Relaxed structures: In0.4375Ga0.5625As/In0.4375Al0.5625P on GaAs(001)

Each layer is strained to the substrate's lattice, and an alloy is one quasirandom cell.

A superlattice of the two layers (Al14As24Ga14In20P24), relaxed in r2SCAN:
96
Lattice="7.9917 0 0 0 7.9917 0 0 0 34.9615" pbc="T T T"
Ga 4.032 4.025 0.791
In 7.956 4.031 0.759
Ga 4.034 7.959 0.826
In 7.958 7.956 0.766
As 2.092 4.077 2.237
As 5.898 4.009 2.349
As 2.078 7.908 2.27
As 5.918 7.981 2.382
Ga 2.048 5.977 3.75
In 2.036 2.011 3.794
Ga 5.94 2.014 3.777
Ga 5.952 5.98 3.785
As 0.009 5.916 5.123
As 7.877 2.09 5.24
As 3.994 5.992 5.25
As 4.101 1.991 5.365
Ga 4.021 4.027 6.714
Ga 7.948 4.041 6.696
Ga 4.035 7.952 6.725
In 7.957 7.962 6.729
As 1.996 3.999 8.065
As 2.109 0.004 8.172
As 5.975 4.101 8.184
As 5.886 7.892 8.29
In 2.072 2.033 9.767
In 5.94 2.029 9.773
In 2.057 5.966 9.765
Ga 5.937 5.969 9.764
As 7.887 5.984 11.186
As 0.012 2.004 11.308
As 4.103 5.968 11.39
As 4.005 2.016 11.514
Ga 4.036 4.029 12.893
In 7.955 4.034 12.889
Ga 4.037 7.953 12.855
In 7.956 7.95 12.868
As 2.109 7.879 14.328
As 5.885 0.004 14.446
As 2.105 4.106 14.352
As 5.887 3.989 14.471
In 2.072 1.989 15.849
Ga 5.902 1.99 15.893
Ga 2.086 6 15.868
Ga 5.925 6 15.86
As -0.001 5.999 17.148
As 7.9 1.993 17.259
As 4.019 6.004 17.403
As 4.072 1.984 17.515
In 7.954 4.034 18.84
In 7.957 7.954 18.849
Al 4.024 4.025 18.861
Al 4.026 7.958 18.905
P 2.098 4.091 20.217
P 5.882 4.01 20.326
P 2.082 7.896 20.258
P 5.904 7.978 20.367
Al 2.041 5.975 21.643
In 2.044 2.014 21.677
Al 5.948 2.016 21.657
Al 5.949 5.976 21.669
P 0.002 5.893 22.908
P 7.877 2.097 23.02
P 3.992 5.992 23.04
P 4.116 1.997 23.153
Al 4.023 4.027 24.407
Al 7.956 4.03 24.391
Al 4.026 7.959 24.41
In 7.952 7.957 24.402
P 2 3.997 25.656
P 2.103 0.002 25.751
P 5.981 4.11 25.771
P 5.877 7.883 25.867
In 2.054 2.025 27.252
In 5.943 2.024 27.251
In 2.052 5.97 27.253
Al 5.949 5.973 27.252
P 7.886 5.987 28.584
P 0.003 2.003 28.701
P 4.114 5.971 28.77
P 3.999 2.013 28.885
Al 4.028 7.958 30.131
Al 4.027 4.025 30.162
In 7.952 4.032 30.183
In 7.954 7.954 30.166
P 2.113 4.113 31.536
P 2.117 7.873 31.516
P 5.865 0.003 31.631
P 5.867 3.991 31.653
In 2.075 1.991 32.935
Al 5.93 5.999 32.943
Al 5.919 1.991 32.969
Al 2.075 6 32.954
P 7.987 5.999 34.127
P 7.899 1.992 34.237
P 4.02 6.002 34.382
P 4.092 1.988 34.489
